Relaxed structures from a DFT study of the CsCl-type RuAl(110) / 4 atomic planes of rock-salt TiN(001) / CsCl-type RuAl(110) junction

They can include metastable forms and reference structures, such as a clean host or a free molecule. Learned potentials proposed many of the starting structures, and made any amorphous part.

The stack (69 Al, 40 N, 69 Ru and 40 Ti atoms), relaxed in r2SCAN under constraints:
218
Lattice="4.2232 0 0 0 20.9745 0 0 0 42" pbc="T T F"
Ru 2.112 0 6.5
Al 0 1.498 6.5
Ru 2.112 2.996 6.5
Al 0 4.495 6.5
Ru 2.112 5.993 6.5
Al 0 7.491 6.5
Ru 2.112 8.989 6.5
Al 0 10.487 6.5
Ru 2.112 11.985 6.5
Al 0 13.484 6.5
Ru 2.112 14.982 6.5
Al 0 16.48 6.5
Ru 2.112 17.978 6.5
Al 0 19.476 6.5
Ru 0 0 8.605
Al 2.112 1.498 8.605
Ru 0 2.996 8.605
Al 2.112 4.495 8.605
Ru 0 5.993 8.605
Al 2.112 7.491 8.605
Ru 0 8.989 8.605
Al 2.112 10.487 8.605
Ru 0 11.985 8.605
Al 2.112 13.484 8.605
Ru 0 14.982 8.605
Al 2.112 16.48 8.605
Ru 0 17.978 8.605
Al 2.112 19.476 8.605
Al 0 1.42 10.645
Al 0 4.575 10.645
Al 0 13.492 10.648
Ru 2.111 2.997 10.681
Ru 2.111 6.064 10.677
Al 0 7.558 10.725
Ru 2.111 9.016 10.736
Ru 2.111 11.965 10.704
Ru 2.112 15.007 10.675
Ru 2.111 17.943 10.75
Al 4.223 19.398 10.732
Ru 2.111 20.895 10.674
Al 0 10.5 10.767
Al 0 16.473 10.764
Al 2.112 1.361 12.646
Ru 0 3.003 12.594
Al 2.112 4.631 12.666
Al 2.112 13.492 12.664
Ru 4.223 6.071 12.81
Ru 0.001 14.877 12.827
Ru 0 20.889 12.801
Al 2.111 7.546 12.884
Ru 4.223 9.047 12.939
Al 2.111 10.544 12.866
Ru 4.223 12.125 12.875
Al 2.112 16.403 12.883
Al 2.111 19.407 12.887
Ru 0 17.895 12.983
Al 4.222 1.568 14.572
Ru 2.111 2.983 14.551
Al 4.222 4.418 14.6
Al 4.222 10.706 14.856
Al 4.222 19.55 14.949
Al 4.222 7.433 14.956
Ru 2.109 14.483 14.975
Al 4.221 16.1 14.962
Ru 2.111 0.21 15.081
Ru 2.11 5.801 15.1
Ru 2.111 9.1 15.167
Ru 2.111 17.891 15.191
Ti 2.109 3.087 16.777
N 4.221 11.479 16.867
N 2.11 13.624 16.904
Ti 4.221 13.674 16.947
Ti 2.11 11.489 16.993
Ti 2.11 15.771 17.038
Ti 2.11 7.285 17.143
N 2.11 0.979 17.186
N 2.11 5.192 17.182
Ti 4.222 5.21 17.249
Ti 4.221 9.311 17.176
N 2.11 9.369 17.169
N 4.221 15.782 17.189
N 2.11 17.819 17.247
Ti 4.222 17.831 17.234
Ti 2.11 19.861 17.172
Ti 4.221 0.973 17.282
N 4.221 3.1 17.269
N 4.221 7.287 17.263
N 4.222 19.865 17.309
N 2.11 11.508 19.088
Ti 4.221 11.524 19.124
Ti 2.109 13.618 19.086
N 4.221 13.607 19.059
Ti 2.11 9.408 19.197
N 4.221 9.408 19.208
N 2.109 15.697 19.219
Ti 2.109 1.045 19.324
N 4.221 1.01 19.312
Ti 4.221 3.105 19.321
Ti 2.11 5.159 19.28
N 4.221 5.197 19.301
N 2.11 7.289 19.294
Ti 4.221 7.294 19.348
Ti 4.221 15.701 19.274
Ti 2.109 17.778 19.297
N 4.221 17.793 19.309
N 2.11 19.894 19.346
N 2.11 3.103 19.371
Ti 4.221 19.88 19.383
Ti 2.11 11.532 21.219
N 2.109 9.411 21.335
Ti 4.221 9.424 21.313
N 4.221 11.507 21.274
N 2.109 13.601 21.282
Ti 4.221 13.585 21.251
Ti 4.221 1.012 21.417
N 2.11 5.221 21.424
Ti 2.109 7.289 21.438
Ti 2.11 15.678 21.385
N 4.221 15.678 21.397
N 2.109 17.768 21.407
N 2.109 1.012 21.463
N 4.221 3.117 21.488
Ti 2.109 3.151 21.515
Ti 4.221 5.218 21.464
N 4.221 7.316 21.453
Ti 4.221 17.773 21.464
Ti 2.109 19.844 21.493
N 4.221 19.876 21.49
N 4.221 13.547 23.298
N 4.221 9.473 23.354
N 2.11 11.51 23.373
Ti 4.221 11.514 23.393
Ti 4.221 15.606 23.445
N 4.221 1.009 23.476
Ti 4.221 3.094 23.545
N 4.221 5.223 23.508
Ti 4.221 7.395 23.484
Ti 2.109 9.501 23.538
Ti 2.109 13.522 23.523
N 4.221 17.756 23.498
Ti 4.221 19.892 23.526
Ti 2.109 1.006 23.633
N 2.11 3.119 23.601
N 2.109 7.392 23.59
N 2.11 15.617 23.555
N 2.11 19.867 23.599
Ti 2.109 5.242 23.982
Ti 2.109 17.738 23.982
Ru 2.109 11.513 25.495
Ru 2.11 2.617 25.676
Ru 2.109 8.254 25.69
Ru 2.11 14.757 25.672
Ru 2.108 20.397 25.682
Al 4.221 1.016 25.867
Al 4.221 9.894 25.869
Al 4.221 13.118 25.88
Al 4.221 4.065 26.173
Ru 2.109 5.498 26.22
Al 4.221 6.926 26.248
Al 4.221 16.089 26.227
Ru 2.109 17.521 26.221
Al 4.221 18.949 26.174
Al 2.109 10.029 27.923
Ru 4.22 11.507 27.871
Al 2.109 12.986 27.921
Al 2.109 1.019 27.982
Ru 4.22 2.469 28.025
Ru 4.22 8.558 28.037
Ru 4.221 14.46 28.032
Ru 4.22 20.543 28.027
Al 2.109 3.895 28.144
Al 2.109 19.118 28.149
Ru 4.22 5.485 28.22
Al 2.109 7.109 28.176
Al 2.109 15.902 28.169
Ru 4.221 17.522 28.215
Al 4.22 10.049 30.138
Ru 2.108 11.506 30.095
Al 4.22 12.964 30.135
Al 4.22 1.018 30.178
Ru 2.108 2.482 30.181
Al 4.22 3.955 30.212
Ru 2.109 5.51 30.177
Al 4.22 7.067 30.207
Ru 2.109 8.564 30.173
Ru 2.108 14.448 30.17
Al 4.22 15.944 30.206
Ru 2.108 17.5 30.176
Al 4.22 19.053 30.21
Ru 2.108 20.529 30.182
Al 2.108 1.017 32.269
Ru 4.219 2.516 32.269
Al 2.108 4.014 32.269
Ru 4.219 5.512 32.269
Al 2.108 7.01 32.269
Ru 4.219 8.508 32.269
Al 2.108 10.006 32.269
Ru 4.219 11.505 32.269
Al 2.108 13.003 32.269
Ru 4.219 14.501 32.269
Al 2.108 15.999 32.269
Ru 4.219 17.497 32.269
Al 2.108 18.996 32.269
Ru 4.219 20.494 32.269
Al 4.219 1.017 34.374
Ru 2.108 2.516 34.374
Al 4.219 4.014 34.374
Ru 2.108 5.512 34.374
Al 4.219 7.01 34.374
Ru 2.108 8.508 34.374
Al 4.219 10.006 34.374
Ru 2.108 11.505 34.374
Al 4.219 13.003 34.374
Ru 2.108 14.501 34.374
Al 4.219 15.999 34.374
Ru 2.108 17.497 34.374
Al 4.219 18.996 34.374
Ru 2.108 20.494 34.374

The stack (69 Al, 40 N, 69 Ru and 40 Ti atoms), relaxed in r2SCAN under constraints:
218
Lattice="4.2232 0 0 0 20.9745 0 0 0 42" pbc="T T F"
Ru 2.112 0 6.5
Al 0 1.498 6.5
Ru 2.112 2.996 6.5
Al 0 4.495 6.5
Ru 2.112 5.993 6.5
Al 0 7.491 6.5
Ru 2.112 8.989 6.5
Al 0 10.487 6.5
Ru 2.112 11.985 6.5
Al 0 13.484 6.5
Ru 2.112 14.982 6.5
Al 0 16.48 6.5
Ru 2.112 17.978 6.5
Al 0 19.476 6.5
Ru 0 0 8.605
Al 2.112 1.498 8.605
Ru 0 2.996 8.605
Al 2.112 4.495 8.605
Ru 0 5.993 8.605
Al 2.112 7.491 8.605
Ru 0 8.989 8.605
Al 2.112 10.487 8.605
Ru 0 11.985 8.605
Al 2.112 13.484 8.605
Ru 0 14.982 8.605
Al 2.112 16.48 8.605
Ru 0 17.978 8.605
Al 2.112 19.476 8.605
Al 0 1.498 10.666
Ru 2.111 3.041 10.658
Ru 2.111 5.994 10.739
Al 4.222 7.459 10.741
Ru 2.111 8.943 10.708
Al 4.222 10.41 10.652
Ru 2.111 11.985 10.683
Al 0 13.561 10.652
Ru 2.111 15.028 10.708
Al 0 16.511 10.741
Ru 2.111 17.976 10.739
Ru 2.111 20.929 10.658
Al 0 4.515 10.756
Al 4.223 19.455 10.756
Al 2.111 1.498 12.553
Ru 4.223 11.985 12.632
Al 2.111 10.46 12.728
Al 2.111 13.511 12.728
Ru 4.223 0.045 12.815
Ru 0 2.952 12.815
Al 2.112 4.493 12.821
Al 2.111 19.478 12.821
Al 2.111 7.485 12.909
Ru 4.222 8.968 12.856
Ru 0 15.002 12.856
Al 2.111 16.486 12.909
Ru 4.223 5.986 12.953
Ru 4.223 17.984 12.953
Al 4.222 10.634 14.602
Al 4.222 13.337 14.603
Ru 2.111 0.284 14.78
Ru 2.11 2.712 14.78
Al 4.221 4.253 14.891
Al 4.222 19.718 14.891
Al 4.222 7.572 14.977
Al 4.222 16.399 14.977
Ru 2.11 5.868 15.187
Ru 2.11 9.357 15.152
Ru 2.11 14.613 15.152
Ru 2.11 18.102 15.188
N 2.11 1.498 16.903
Ti 2.11 3.641 16.981
Ti 2.11 11.985 17.002
N 4.222 11.985 17.032
Ti 2.11 20.329 16.982
Ti 4.222 1.498 17.07
N 4.222 3.646 17.19
N 2.11 5.702 17.234
Ti 4.222 5.718 17.232
Ti 2.11 7.751 17.158
N 4.222 7.763 17.238
Ti 4.222 9.827 17.164
N 2.11 9.855 17.152
N 2.11 14.115 17.152
Ti 4.222 14.143 17.164
Ti 2.11 16.219 17.158
N 4.222 16.207 17.238
N 2.11 18.268 17.234
Ti 4.222 18.252 17.233
N 4.222 20.324 17.19
N 4.222 1.498 19.147
N 2.11 11.985 19.146
Ti 2.11 1.498 19.2
N 2.11 3.584 19.249
Ti 2.11 9.89 19.215
N 4.222 9.887 19.219
Ti 4.222 11.985 19.206
Ti 2.11 14.08 19.215
N 4.222 14.083 19.219
N 2.11 20.386 19.25
Ti 4.222 3.587 19.275
Ti 2.11 5.667 19.281
N 4.222 5.687 19.296
N 2.11 7.782 19.285
Ti 4.222 7.782 19.349
N 2.11 16.187 19.285
Ti 4.222 16.188 19.35
Ti 2.11 18.303 19.281
N 4.222 18.283 19.296
Ti 4.222 20.383 19.275
Ti 4.222 1.498 21.314
Ti 4.222 9.895 21.343
Ti 2.11 11.985 21.308
N 4.222 11.985 21.346
Ti 4.221 14.074 21.343
N 2.11 1.498 21.361
Ti 2.11 3.614 21.428
N 4.222 3.596 21.413
N 2.11 5.697 21.401
Ti 4.222 5.694 21.449
Ti 2.11 7.776 21.432
N 2.11 9.887 21.361
N 2.11 14.083 21.361
Ti 2.11 16.193 21.433
N 2.11 18.273 21.402
Ti 4.222 18.276 21.449
Ti 2.11 20.357 21.428
N 4.222 20.374 21.413
N 4.222 7.792 21.454
N 4.222 16.177 21.455
N 4.222 1.498 23.378
N 4.221 9.938 23.384
N 2.11 11.985 23.426
Ti 4.222 11.985 23.44
N 4.222 14.031 23.384
N 2.109 3.595 23.545
Ti 4.221 3.561 23.473
N 4.222 5.687 23.483
Ti 4.221 7.856 23.49
Ti 4.221 16.115 23.491
N 4.221 18.285 23.483
N 2.11 20.375 23.544
Ti 4.222 20.409 23.473
Ti 2.11 1.498 23.578
N 2.11 7.852 23.591
Ti 2.11 9.961 23.567
Ti 2.11 14.008 23.567
N 2.11 16.117 23.592
Ti 2.109 5.696 23.956
Ti 2.11 18.276 23.953
Ru 2.11 11.982 25.533
Ru 2.111 3.081 25.636
Ru 2.11 20.883 25.634
Ru 2.11 8.721 25.708
Ru 2.111 15.243 25.711
Al 4.222 1.495 25.866
Al 4.222 10.36 25.885
Al 4.222 13.603 25.887
Al 4.222 4.533 26.142
Al 4.222 19.429 26.139
Ru 2.111 5.966 26.202
Ru 2.11 17.995 26.2
Al 4.222 7.394 26.251
Al 4.222 16.567 26.254
Al 2.11 10.5 27.934
Ru 4.222 11.981 27.883
Al 2.11 13.463 27.934
Ru 4.222 0.042 28.011
Al 2.11 1.494 27.965
Ru 4.222 2.946 28.012
Ru 4.222 9.026 28.044
Ru 4.222 14.937 28.046
Al 2.11 4.368 28.128
Al 2.111 19.595 28.126
Ru 4.222 5.948 28.211
Al 2.11 7.572 28.177
Al 2.111 16.392 28.178
Ru 4.222 18.016 28.211
Al 4.222 10.523 30.141
Ru 2.11 11.981 30.103
Al 4.222 13.44 30.141
Ru 2.11 0.031 30.172
Al 4.222 1.494 30.171
Ru 2.11 2.957 30.172
Al 4.222 4.428 30.21
Ru 2.111 5.98 30.175
Al 4.222 7.535 30.206
Ru 2.11 9.035 30.175
Ru 2.11 14.927 30.175
Al 4.222 16.429 30.206
Ru 2.11 17.983 30.175
Al 4.222 19.535 30.21
Al 2.11 1.494 32.27
Ru 4.222 2.993 32.27
Al 2.11 4.491 32.27
Ru 4.222 5.989 32.27
Al 2.11 7.487 32.27
Ru 4.222 8.985 32.27
Al 2.11 10.483 32.27
Ru 4.222 11.982 32.27
Al 2.11 13.48 32.27
Ru 4.222 14.978 32.27
Al 2.11 16.476 32.27
Ru 4.222 17.974 32.27
Al 2.11 19.472 32.27
Ru 4.222 20.971 32.27
Al 4.222 1.494 34.375
Ru 2.11 2.993 34.375
Al 4.222 4.491 34.375
Ru 2.11 5.989 34.375
Al 4.222 7.487 34.375
Ru 2.11 8.985 34.375
Al 4.222 10.483 34.375
Ru 2.11 11.982 34.375
Al 4.222 13.48 34.375
Ru 2.11 14.978 34.375
Al 4.222 16.476 34.375
Ru 2.11 17.974 34.375
Al 4.222 19.472 34.375
Ru 2.11 20.971 34.375

The stack (69 Al, 40 N, 69 Ru and 40 Ti atoms), relaxed in r2SCAN under constraints:
218
Lattice="4.2232 0 0 0 20.9745 0 0 0 42" pbc="T T F"
Ru 2.112 0 6.5
Al 0 1.498 6.5
Ru 2.112 2.996 6.5
Al 0 4.495 6.5
Ru 2.112 5.993 6.5
Al 0 7.491 6.5
Ru 2.112 8.989 6.5
Al 0 10.487 6.5
Ru 2.112 11.985 6.5
Al 0 13.484 6.5
Ru 2.112 14.982 6.5
Al 0 16.48 6.5
Ru 2.112 17.978 6.5
Al 0 19.476 6.5
Ru 0 0 8.605
Al 2.112 1.498 8.605
Ru 0 2.996 8.605
Al 2.112 4.495 8.605
Ru 0 5.993 8.605
Al 2.112 7.491 8.605
Ru 0 8.989 8.605
Al 2.112 10.487 8.605
Ru 0 11.985 8.605
Al 2.112 13.484 8.605
Ru 0 14.982 8.605
Al 2.112 16.48 8.605
Ru 0 17.978 8.605
Al 2.112 19.476 8.605
Al 0 1.444 10.701
Ru 2.112 2.958 10.681
Al 0 4.495 10.661
Ru 2.111 6.031 10.681
Al 0 7.545 10.702
Ru 2.111 9 10.745
Al 4.223 10.465 10.722
Ru 2.111 11.939 10.703
Al 0 13.425 10.671
Ru 2.111 14.983 10.704
Al 0 16.542 10.671
Ru 2.111 18.026 10.703
Al 0 19.499 10.722
Ru 2.112 20.963 10.746
Al 2.111 4.495 12.647
Ru 0 2.963 12.722
Ru 0 6.025 12.723
Al 2.111 13.37 12.722
Ru 0 14.985 12.662
Al 2.111 16.599 12.724
Al 2.111 1.443 12.855
Al 2.112 7.546 12.856
Ru 0 9.012 12.932
Al 2.111 10.472 12.934
Ru 0 11.934 12.857
Ru 4.223 18.033 12.858
Al 2.111 19.494 12.939
Ru 4.223 20.952 12.93
Al 0 4.492 14.696
Al 0 13.553 14.672
Ru 2.111 14.985 14.658
Al 0 16.416 14.678
Al 0 1.595 14.834
Ru 2.111 3.099 14.821
Ru 2.111 5.885 14.823
Al 4.223 7.388 14.835
Al 0 10.538 15.038
Al 4.223 19.434 15.044
Ru 2.112 12.164 15.218
Ru 2.111 17.812 15.218
Ru 2.111 0.062 15.313
Ru 2.111 8.935 15.309
Ti 2.11 14.992 16.898
Ti 2.111 2.495 17.085
Ti 2.111 6.492 17.093
Ti 2.111 10.704 17.307
N 2.111 12.83 17.293
N 2.11 17.145 17.297
Ti 2.11 19.275 17.307
N 2.11 0.392 17.429
N 2.111 8.61 17.408
Ti 4.222 12.817 17.367
N 4.222 14.984 17.384
Ti 4.222 17.16 17.385
Ti 4.222 0.378 17.488
N 4.222 6.557 17.549
Ti 4.223 8.625 17.461
N 4.222 10.724 17.484
N 4.222 19.257 17.484
N 4.222 2.434 17.579
Ti 4.222 4.487 17.616
N 2.11 4.487 17.713
Ti 2.111 12.915 19.399
N 4.222 12.878 19.422
Ti 4.222 14.985 19.426
Ti 2.111 17.057 19.417
N 4.222 17.095 19.419
Ti 2.11 0.387 19.55
Ti 2.111 8.63 19.512
N 4.223 8.667 19.513
N 2.111 10.774 19.497
Ti 4.223 10.766 19.534
N 2.111 14.985 19.461
N 2.111 19.206 19.501
Ti 4.222 19.216 19.521
N 4.222 0.333 19.555
Ti 4.223 6.582 19.625
N 2.11 2.414 19.743
Ti 4.222 2.403 19.667
Ti 2.111 4.466 19.697
N 4.222 4.488 19.689
N 2.111 6.57 19.682
N 2.111 12.897 21.55
Ti 4.222 17.077 21.529
Ti 4.222 8.689 21.623
Ti 2.111 10.847 21.638
N 4.222 10.8 21.642
Ti 4.222 12.899 21.597
Ti 2.111 14.953 21.611
N 4.222 14.986 21.598
N 2.111 17.073 21.573
Ti 2.111 19.183 21.618
N 4.222 19.179 21.627
N 2.111 0.306 21.722
Ti 4.222 0.313 21.685
N 2.111 8.703 21.658
Ti 4.222 4.472 21.808
Ti 2.111 6.567 21.793
N 4.222 6.583 21.759
Ti 2.111 2.395 21.911
N 4.222 2.396 21.907
N 2.111 4.485 21.92
N 4.222 17.097 23.607
N 4.223 8.713 23.697
Ti 4.222 10.795 23.675
N 4.222 12.907 23.657
N 2.111 15.015 23.738
Ti 4.222 15.022 23.654
N 2.111 19.145 23.685
Ti 4.222 19.13 23.681
N 4.222 0.209 23.76
N 2.11 6.627 23.802
Ti 4.222 6.689 23.8
Ti 2.111 8.722 23.813
N 2.111 10.812 23.759
Ti 2.111 17.105 23.755
Ti 2.111 0.212 23.907
Ti 4.222 2.318 24.049
N 2.111 2.363 24.044
Ti 2.111 4.501 24.021
N 4.222 4.511 24.118
Ti 2.111 12.911 24.159
Ru 2.111 19.069 25.746
Ru 2.111 6.897 25.794
Ru 2.11 15.783 25.849
Ru 2.111 10.193 25.853
Ru 2.111 1.535 25.966
Al 4.222 8.568 25.998
Al 4.222 17.419 25.996
Al 4.223 20.868 25.982
Al 4.222 5.294 26.113
Al 4.222 11.58 26.345
Ru 2.111 13.01 26.389
Al 4.222 14.429 26.367
Ru 4.223 6.953 28.021
Ru 4.222 19.075 27.96
Ru 4.222 1.118 28.121
Ru 4.223 3.866 28.08
Al 2.111 5.454 28.093
Al 2.111 8.454 28.074
Ru 4.223 9.929 28.142
Ru 4.222 16.079 28.144
Al 2.111 17.562 28.059
Al 2.11 20.566 28.061
Al 2.111 2.502 28.29
Al 2.111 11.37 28.284
Al 2.111 14.633 28.298
Ru 4.222 12.996 28.353
Ru 2.111 4.029 30.249
Al 4.222 5.494 30.188
Ru 2.111 6.981 30.221
Al 4.222 8.441 30.229
Al 4.223 17.572 30.216
Ru 2.111 19.027 30.198
Al 4.222 20.494 30.186
Ru 2.111 0.986 30.276
Al 4.222 2.502 30.305
Ru 2.111 9.935 30.275
Al 4.223 11.424 30.306
Ru 2.111 13.001 30.271
Al 4.223 14.576 30.306
Ru 2.111 16.074 30.274
Ru 4.222 1.014 32.349
Al 2.111 2.512 32.349
Ru 4.222 4.01 32.349
Al 2.111 5.508 32.349
Ru 4.222 7.006 32.349
Al 2.111 8.505 32.349
Ru 4.222 10.003 32.349
Al 2.111 11.501 32.349
Ru 4.222 12.999 32.349
Al 2.111 14.497 32.349
Ru 4.222 15.995 32.349
Al 2.111 17.494 32.349
Ru 4.222 18.992 32.349
Al 2.111 20.49 32.349
Ru 2.111 1.014 34.454
Al 4.222 2.512 34.454
Ru 2.111 4.01 34.454
Al 4.222 5.508 34.454
Ru 2.111 7.006 34.454
Al 4.222 8.505 34.454
Ru 2.111 10.003 34.454
Al 4.222 11.501 34.454
Ru 2.111 12.999 34.454
Al 4.222 14.497 34.454
Ru 2.111 15.995 34.454
Al 4.222 17.494 34.454
Ru 2.111 18.992 34.454
Al 4.222 20.49 34.454

One of the parted halves (35 Al, 40 N, 35 Ru and 40 Ti atoms), relaxed in r2SCAN with the first 28 atoms held:
150
Lattice="4.2232 0 0 0 20.9745 0 0 0 42" pbc="T T F"
Ru 2.112 0 6.5
Al 0 1.498 6.5
Ru 2.112 2.996 6.5
Al 0 4.495 6.5
Ru 2.112 5.993 6.5
Al 0 7.491 6.5
Ru 2.112 8.989 6.5
Al 0 10.487 6.5
Ru 2.112 11.985 6.5
Al 0 13.484 6.5
Ru 2.112 14.982 6.5
Al 0 16.48 6.5
Ru 2.112 17.978 6.5
Al 0 19.476 6.5
Ru 0 0 8.605
Al 2.112 1.498 8.605
Ru 0 2.996 8.605
Al 2.112 4.495 8.605
Ru 0 5.993 8.605
Al 2.112 7.491 8.605
Ru 0 8.989 8.605
Al 2.112 10.487 8.605
Ru 0 11.985 8.605
Al 2.112 13.484 8.605
Ru 0 14.982 8.605
Al 2.112 16.48 8.605
Ru 0 17.978 8.605
Al 2.112 19.476 8.605
Ru 2.112 0.046 10.705
Al 0.001 1.52 10.725
Ru 2.112 2.984 10.75
Al 0.001 4.43 10.691
Ru 2.112 5.951 10.68
Al 0.001 7.489 10.652
Ru 2.112 9.029 10.68
Al 0.001 10.551 10.69
Ru 2.112 11.997 10.749
Al 0 13.461 10.725
Ru 2.112 14.935 10.706
Al 0 16.419 10.671
Ru 2.112 17.977 10.706
Al 0.001 19.535 10.671
Al 2.112 7.488 12.642
Ru 0.001 5.939 12.701
Ru 0.001 9.04 12.698
Al 2.113 16.367 12.731
Ru 0.001 17.976 12.662
Al 2.112 19.586 12.73
Ru 0.001 0.051 12.857
Al 2.112 1.515 12.943
Ru 0.001 2.976 12.938
Al 2.112 4.446 12.877
Al 2.113 10.536 12.874
Ru 0.001 12.004 12.937
Al 2.113 13.465 12.944
Ru 0.001 14.929 12.859
Al 0.001 7.491 14.57
Al 0.002 16.546 14.681
Ru 2.113 17.977 14.675
Al 0.001 19.407 14.679
Al 0.001 4.616 14.85
Ru 2.113 6.131 14.847
Ru 2.113 8.849 14.842
Al 0.002 10.363 14.846
Al 0.001 1.442 15.029
Al 0.002 13.534 15.03
Ru 2.114 15.155 15.223
Ru 2.113 20.796 15.222
Ru 2.113 3.056 15.322
Ru 2.113 11.92 15.321
Ti 2.114 17.971 16.928
Ti 2.114 9.552 17.148
Ti 2.114 5.413 17.15
Ti 0.002 7.482 17.236
Ti 2.113 1.254 17.307
Ti 2.114 13.714 17.307
N 2.114 15.827 17.325
N 2.113 20.115 17.324
Ti 0.002 3.304 17.409
N 2.114 3.326 17.423
N 2.114 11.64 17.421
Ti 0.002 11.663 17.409
Ti 0.002 15.806 17.373
N 0.002 17.971 17.4
Ti 0.002 20.136 17.373
N 0.002 1.239 17.493
N 0.002 5.386 17.493
N 0.002 9.579 17.493
N 0.002 13.728 17.492
N 2.114 7.482 17.598
N 0.002 15.869 19.438
Ti 0.002 17.971 19.432
N 0.002 20.071 19.438
Ti 0.002 1.209 19.543
N 2.114 1.201 19.481
N 0.002 3.309 19.504
N 2.114 5.397 19.541
N 0.002 7.483 19.535
Ti 2.114 7.483 19.54
N 2.114 9.569 19.54
Ti 2.114 11.638 19.548
N 0.003 11.657 19.502
Ti 0.002 13.758 19.542
N 2.114 13.765 19.48
Ti 2.114 15.897 19.483
N 2.114 17.97 19.453
Ti 2.114 20.044 19.483
Ti 2.114 3.328 19.55
Ti 0.002 5.413 19.553
Ti 0.003 9.552 19.552
N 0.003 1.191 21.648
Ti 2.114 1.189 21.635
Ti 0.003 3.297 21.632
N 2.114 3.294 21.647
Ti 0.002 11.669 21.63
N 2.114 11.672 21.646
N 0.002 13.775 21.647
Ti 2.114 13.776 21.634
Ti 0.003 15.877 21.558
N 2.114 15.876 21.592
N 0.003 17.97 21.61
Ti 2.114 17.97 21.62
Ti 0.002 20.063 21.558
N 2.114 20.064 21.593
N 0.002 5.391 21.696
Ti 2.114 5.399 21.699
Ti 0.003 7.483 21.693
N 2.114 7.483 21.724
N 0.003 9.574 21.695
Ti 2.114 9.566 21.698
Ti 0.002 1.178 23.626
Ti 2.114 11.691 23.65
Ti 0.003 13.787 23.625
Ti 2.114 15.883 23.597
Ti 0.003 17.97 23.604
Ti 2.114 20.057 23.598
Ti 2.114 3.274 23.651
Ti 0.002 5.376 23.689
Ti 2.114 7.483 23.718
Ti 0.003 9.59 23.688
N 2.114 1.176 23.81
N 0.002 3.274 23.818
N 0.003 11.691 23.817
N 2.114 13.789 23.809
N 0.002 15.883 23.76
N 2.114 17.97 23.786
N 0.003 20.057 23.76
N 2.114 5.376 23.866
N 0.003 7.483 23.872
N 2.114 9.59 23.866

One of the parted halves (35 Al and 35 Ru atoms), relaxed in r2SCAN with the first 28 atoms held:
70
Lattice="4.2232 0 0 0 20.9745 0 0 0 42" pbc="T T F"
Ru 4.222 1.182 32.557
Al 2.111 2.68 32.557
Ru 4.222 4.179 32.557
Al 2.111 5.677 32.557
Ru 4.222 7.175 32.557
Al 2.111 8.673 32.557
Ru 4.222 10.171 32.557
Al 2.111 11.67 32.557
Ru 4.222 13.168 32.557
Al 2.111 14.666 32.557
Ru 4.222 16.164 32.557
Al 2.111 17.662 32.557
Ru 4.222 19.16 32.557
Al 2.111 20.659 32.557
Ru 2.111 1.182 34.662
Al 4.222 2.68 34.662
Ru 2.111 4.179 34.662
Al 4.222 5.677 34.662
Ru 2.111 7.175 34.662
Al 4.222 8.673 34.662
Ru 2.111 10.171 34.662
Al 4.222 11.67 34.662
Ru 2.111 13.168 34.662
Al 4.222 14.666 34.662
Ru 2.111 16.164 34.662
Al 4.222 17.662 34.662
Ru 2.111 19.16 34.662
Al 4.222 20.659 34.662
Ru 2.106 1.183 26.271
Al 4.217 2.68 26.298
Ru 2.106 4.178 26.271
Al 4.217 5.676 26.297
Ru 2.106 7.174 26.271
Al 4.218 8.672 26.298
Ru 2.106 10.171 26.272
Al 4.218 11.67 26.298
Ru 2.107 13.168 26.272
Al 4.218 14.667 26.298
Ru 2.106 16.165 26.272
Al 4.218 17.663 26.298
Ru 2.106 19.161 26.272
Al 4.218 20.659 26.297
Ru 4.218 1.182 28.38
Al 2.106 2.68 28.357
Ru 4.218 4.179 28.38
Al 2.107 5.677 28.357
Ru 4.219 7.174 28.38
Al 2.107 8.672 28.357
Ru 4.219 10.171 28.381
Al 2.107 11.67 28.357
Ru 4.219 13.168 28.381
Al 2.107 14.666 28.357
Ru 4.219 16.165 28.381
Al 2.107 17.663 28.357
Ru 4.219 19.161 28.38
Al 2.108 20.659 28.357
Ru 2.109 1.182 30.461
Al 4.22 2.681 30.469
Ru 2.109 4.179 30.461
Al 4.22 5.677 30.469
Ru 2.109 7.175 30.461
Al 4.22 8.673 30.469
Ru 2.109 10.171 30.461
Al 4.22 11.669 30.469
Ru 2.109 13.168 30.461
Al 4.221 14.666 30.47
Ru 2.109 16.164 30.461
Al 4.221 17.663 30.47
Ru 2.109 19.161 30.461
Al 4.22 20.659 30.469

One of the parted halves (35 Al and 35 Ru atoms, net moment 6.7 μB), relaxed in r2SCAN with the first 28 atoms held:
70
Lattice="4.2232 0 0 0 20.9745 0 0 0 42" pbc="T T F"
Ru 4.222 1.182 32.557
Al 2.111 2.68 32.557
Ru 4.222 4.179 32.557
Al 2.111 5.677 32.557
Ru 4.222 7.175 32.557
Al 2.111 8.673 32.557
Ru 4.222 10.171 32.557
Al 2.111 11.67 32.557
Ru 4.222 13.168 32.557
Al 2.111 14.666 32.557
Ru 4.222 16.164 32.557
Al 2.111 17.662 32.557
Ru 4.222 19.16 32.557
Al 2.111 20.659 32.557
Ru 2.111 1.182 34.662
Al 4.222 2.68 34.662
Ru 2.111 4.179 34.662
Al 4.222 5.677 34.662
Ru 2.111 7.175 34.662
Al 4.222 8.673 34.662
Ru 2.111 10.171 34.662
Al 4.222 11.67 34.662
Ru 2.111 13.168 34.662
Al 4.222 14.666 34.662
Ru 2.111 16.164 34.662
Al 4.222 17.662 34.662
Ru 2.111 19.16 34.662
Al 4.222 20.659 34.662
Ru 2.105 1.183 26.268
Al 4.216 2.681 26.291
Ru 2.104 4.178 26.268
Al 4.216 5.676 26.291
Ru 2.105 7.174 26.268
Al 4.217 8.673 26.292
Ru 2.106 10.17 26.268
Al 4.218 11.669 26.294
Ru 2.107 13.168 26.269
Al 4.218 14.666 26.293
Ru 2.107 16.165 26.269
Al 4.218 17.663 26.293
Ru 2.106 19.162 26.268
Al 4.217 20.659 26.291
Ru 4.218 1.183 28.373
Al 2.106 2.681 28.361
Ru 4.217 4.179 28.373
Al 2.106 5.677 28.361
Ru 4.218 7.174 28.373
Al 2.106 8.673 28.361
Ru 4.218 10.171 28.375
Al 2.107 11.669 28.36
Ru 4.219 13.168 28.375
Al 2.108 14.666 28.361
Ru 4.219 16.165 28.375
Al 2.107 17.663 28.361
Ru 4.219 19.161 28.374
Al 2.107 20.659 28.361
Ru 2.108 1.182 30.461
Al 4.22 2.681 30.466
Ru 2.108 4.179 30.461
Al 4.22 5.677 30.466
Ru 2.108 7.175 30.461
Al 4.22 8.672 30.466
Ru 2.108 10.171 30.461
Al 4.22 11.669 30.467
Ru 2.108 13.168 30.461
Al 4.22 14.666 30.467
Ru 2.108 16.164 30.461
Al 4.22 17.663 30.466
Ru 2.108 19.161 30.461
Al 4.22 20.659 30.466
